Relaxed structures: Ti4RuAg

In Ti4RuAg, every Ag atom was replaced by Cu or Pd. Each began in the structure of Ti4RuAg, and the atoms and the lattice relaxed within its symmetry.

Ti4RuAg (P4/mmm), relaxed in LDA (VASP):
{"group": "P4/mmm", "cell": {"a": 2.976, "c": 10.356}, "sites": [["Ag", "1d", 0.5, 0.5, 0.5], ["Ru", "1a", 0, 0, 0], ["Ti", "2g", 0, 0, 0.3174], ["Ti", "2h", 0.5, 0.5, 0.1469]]}

Ti4RuAg (P4/mmm), relaxed in optPBE-vdW (VASP):
{"group": "P4/mmm", "cell": {"a": 3.042, "c": 10.697}, "sites": [["Ag", "1d", 0.5, 0.5, 0.5], ["Ru", "1a", 0, 0, 0], ["Ti", "2g", 0, 0, 0.315], ["Ti", "2h", 0.5, 0.5, 0.1455]]}

Ti4RuAg (P4/mmm), relaxed in r2SCAN+SOC (our DFT code):
{"group": "P4/mmm", "cell": {"a": 3.027, "c": 10.608}, "sites": [["Ag", "1d", 0.5, 0.5, 0.5], ["Ru", "1a", 0, 0, 0], ["Ti", "2g", 0, 0, 0.3163], ["Ti", "2h", 0.5, 0.5, 0.145]]}

Ti4RuAg (P4/mmm), relaxed in HSE06 (our DFT code):
{"group": "P4/mmm", "cell": {"a": 3.01, "c": 10.715}, "sites": [["Ag", "1d", 0.5, 0.5, 0.5], ["Ru", "1a", 0, 0, 0], ["Ti", "2g", 0, 0, 0.3123], ["Ti", "2h", 0.5, 0.5, 0.1434]]}

Ti4RuAg (P4/mmm), relaxed in HSE03 (our DFT code):
{"group": "P4/mmm", "cell": {"a": 3.013, "c": 10.71}, "sites": [["Ag", "1d", 0.5, 0.5, 0.5], ["Ru", "1a", 0, 0, 0], ["Ti", "2g", 0, 0, 0.3126], ["Ti", "2h", 0.5, 0.5, 0.1435]]}

Ti4RuCu (P4/mmm), relaxed in PBEsol (our DFT code):
{"group": "P4/mmm", "cell": {"a": 3.001, "c": 9.923}, "sites": [["Cu", "1d", 0.5, 0.5, 0.5], ["Ru", "1a", 0, 0, 0], ["Ti", "2g", 0, 0, 0.3353], ["Ti", "2h", 0.5, 0.5, 0.1543]]}

Ti4RuCu (P4/mmm), relaxed in LDA (VASP):
{"group": "P4/mmm", "cell": {"a": 2.972, "c": 9.799}, "sites": [["Cu", "1d", 0.5, 0.5, 0.5], ["Ru", "1a", 0, 0, 0], ["Ti", "2g", 0, 0, 0.3356], ["Ti", "2h", 0.5, 0.5, 0.1553]]}

Ti4RuCu (P4/mmm), relaxed in optPBE-vdW (VASP):
{"group": "P4/mmm", "cell": {"a": 3.037, "c": 10.118}, "sites": [["Cu", "1d", 0.5, 0.5, 0.5], ["Ru", "1a", 0, 0, 0], ["Ti", "2g", 0, 0, 0.3336], ["Ti", "2h", 0.5, 0.5, 0.1537]]}

Ti4RuCu (P4/mmm), relaxed in r2SCAN+SOC (our DFT code):
{"group": "P4/mmm", "cell": {"a": 3.02, "c": 10.052}, "sites": [["Cu", "1d", 0.5, 0.5, 0.5], ["Ru", "1a", 0, 0, 0], ["Ti", "2g", 0, 0, 0.3348], ["Ti", "2h", 0.5, 0.5, 0.153]]}

Ti4RuCu (P4/mmm), relaxed in HSE06 (our DFT code):
{"group": "P4/mmm", "cell": {"a": 3.007, "c": 10.126}, "sites": [["Cu", "1d", 0.5, 0.5, 0.5], ["Ru", "1a", 0, 0, 0], ["Ti", "2g", 0, 0, 0.3315], ["Ti", "2h", 0.5, 0.5, 0.1518]]}

Ti4RuCu (P4/mmm), relaxed in HSE03 (our DFT code):
{"group": "P4/mmm", "cell": {"a": 3.009, "c": 10.126}, "sites": [["Cu", "1d", 0.5, 0.5, 0.5], ["Ru", "1a", 0, 0, 0], ["Ti", "2g", 0, 0, 0.3316], ["Ti", "2h", 0.5, 0.5, 0.1519]]}

Ti4RuPd (P4/mmm), relaxed in LDA (VASP):
{"group": "P4/mmm", "cell": {"a": 3.031, "c": 9.573}, "sites": [["Pd", "1d", 0.5, 0.5, 0.5], ["Ru", "1a", 0, 0, 0], ["Ti", "2g", 0, 0, 0.3321], ["Ti", "2h", 0.5, 0.5, 0.1565]]}

Ti4RuPd (P4/mmm), relaxed in r2SCAN+SOC (our DFT code):
{"group": "P4/mmm", "cell": {"a": 3.077, "c": 9.818}, "sites": [["Pd", "1d", 0.5, 0.5, 0.5], ["Ru", "1a", 0, 0, 0], ["Ti", "2g", 0, 0, 0.3325], ["Ti", "2h", 0.5, 0.5, 0.1545]]}

Ti4RuPd (P4/mmm), relaxed in HSE06 (our DFT code):
{"group": "P4/mmm", "cell": {"a": 3.052, "c": 9.91}, "sites": [["Pd", "1d", 0.5, 0.5, 0.5], ["Ru", "1a", 0, 0, 0], ["Ti", "2g", 0, 0, 0.3308], ["Ti", "2h", 0.5, 0.5, 0.1535]]}

Ti4RuPd (P4/mmm), relaxed in HSE03 (our DFT code):
{"group": "P4/mmm", "cell": {"a": 3.055, "c": 9.912}, "sites": [["Pd", "1d", 0.5, 0.5, 0.5], ["Ru", "1a", 0, 0, 0], ["Ti", "2g", 0, 0, 0.3309], ["Ti", "2h", 0.5, 0.5, 0.1535]]}

Ti4RuCu (P4/mmm), held on the lattice of Ti4RuAg, relaxed in r2SCAN (our DFT code):
{"group": "P4/mmm", "cell": {"a": 3.027, "c": 10.608}, "sites": [["Cu", "1d", 0.5, 0.5, 0.5], ["Ru", "1a", 0, 0, 0], ["Ti", "2g", 0, 0, 0.3304], ["Ti", "2h", 0.5, 0.5, 0.1491]]}

Ti4RuCu (P4/mmm), held on the lattice of Ti4RuAg, relaxed in PBEsol (our DFT code):
{"group": "P4/mmm", "cell": {"a": 3.004, "c": 10.495}, "sites": [["Cu", "1d", 0.5, 0.5, 0.5], ["Ru", "1a", 0, 0, 0], ["Ti", "2g", 0, 0, 0.3308], ["Ti", "2h", 0.5, 0.5, 0.15]]}

Ti4RuCu (P4/mmm), held on the lattice of Ti4RuAg, relaxed in LDA (VASP):
{"group": "P4/mmm", "cell": {"a": 2.976, "c": 10.356}, "sites": [["Cu", "1d", 0.5, 0.5, 0.5], ["Ru", "1a", 0, 0, 0], ["Ti", "2g", 0, 0, 0.3315], ["Ti", "2h", 0.5, 0.5, 0.151]]}

Ti4RuCu (P4/mmm), held on the lattice of Ti4RuAg, relaxed in optPBE-vdW (VASP):
{"group": "P4/mmm", "cell": {"a": 3.042, "c": 10.698}, "sites": [["Cu", "1d", 0.5, 0.5, 0.5], ["Ru", "1a", 0, 0, 0], ["Ti", "2g", 0, 0, 0.3285], ["Ti", "2h", 0.5, 0.5, 0.1494]]}

Ti4RuCu (P4/mmm), held on the lattice of Ti4RuAg, relaxed in r2SCAN+SOC (our DFT code):
{"group": "P4/mmm", "cell": {"a": 3.027, "c": 10.608}, "sites": [["Cu", "1d", 0.5, 0.5, 0.5], ["Ru", "1a", 0, 0, 0], ["Ti", "2g", 0, 0, 0.3304], ["Ti", "2h", 0.5, 0.5, 0.149]]}

Ti4RuCu (P4/mmm), held on the lattice of Ti4RuAg, relaxed in HSE06 (our DFT code):
{"group": "P4/mmm", "cell": {"a": 3.01, "c": 10.715}, "sites": [["Cu", "1d", 0.5, 0.5, 0.5], ["Ru", "1a", 0, 0, 0], ["Ti", "2g", 0, 0, 0.3245], ["Ti", "2h", 0.5, 0.5, 0.147]]}

Ti4RuCu (P4/mmm), held on the lattice of Ti4RuAg, relaxed in HSE03 (our DFT code):
{"group": "P4/mmm", "cell": {"a": 3.013, "c": 10.71}, "sites": [["Cu", "1d", 0.5, 0.5, 0.5], ["Ru", "1a", 0, 0, 0], ["Ti", "2g", 0, 0, 0.3251], ["Ti", "2h", 0.5, 0.5, 0.1472]]}
